Crystal record: Na2PtP2 (Cmcm)

Na2PtP2 was modelled from Cs2PtP2 (Cmcm; itself a constructed crystal) by replacing Cs by Na.

We optimised the atoms and lattice with plane-wave r2SCAN in our DFT code, keeping the symmetry. For comparison we relaxed it with PBEsol (VASP), the machine-learned potential PET-OMAD-S and LDA (our DFT code).

Computing times, on virtual CPUs of a shared AMD EPYC server
Method | k-points | One run
r2SCAN (our DFT code) | 6×6×6 | 56 s on 1 CPU
r2SCAN (VASP) | 6×6×6 | not given
PBEsol (VASP) | 6×6×6 | not given
LDA (our DFT code) | 6×6×6 | 28 s on 1 CPU
SCAN (VASP) | 6×6×6 | not given
HSE06 (our DFT code) | 6×6×6 | 54 s on 6 CPUs
PET-OMAD-S | n/a | under 1 s on 1 CPU
One run is the wall time to compute the 10-atom cell from scratch, at fixed geometry with those k-points, plus any analysis of its bands, orbitals and charges, which differs between methods.

The formation energy's elemental references include orthorhombic P. The density of states is a broadened average over interpolated bands, and can be 20% or more from the value at the Fermi level itself.

Property | r2SCAN | PBEsol | PET-OMAD-S | LDA
Formation energy (eV/atom) | −0.562 | −0.448 | −0.448 | −0.458
Volume per atom (Å³) | 21.20 | 20.72 | 20.79 | 19.81
Bulk modulus (GPa) | n/a | n/a | 29 | n/a
Density of states at E_F (states/eV per atom) | 0.07 | 0.13 | n/a | 0.17
Highest phonon at Γ (cm⁻¹) | n/a | n/a | 457 | 470

It has no band gap in r2SCAN. It has none in HSE06 either. SCAN+rVV10 in the program VASP has no result, as its relaxation didn't settle in 14 steps.

At 0 K, LDA finds almost no stiffness against one strain.

The crystal is orthorhombic, Cmcm (No. 63), with a = 5.776 Å, b = 12.892 Å, c = 5.695 Å. Its sites are P 8g (0.188, 0.1249, 1/4); Na 4c (0, 0.2044, 3/4), 4c (0, 0.4306, 1/4); Pt 4a (0, 0, 0).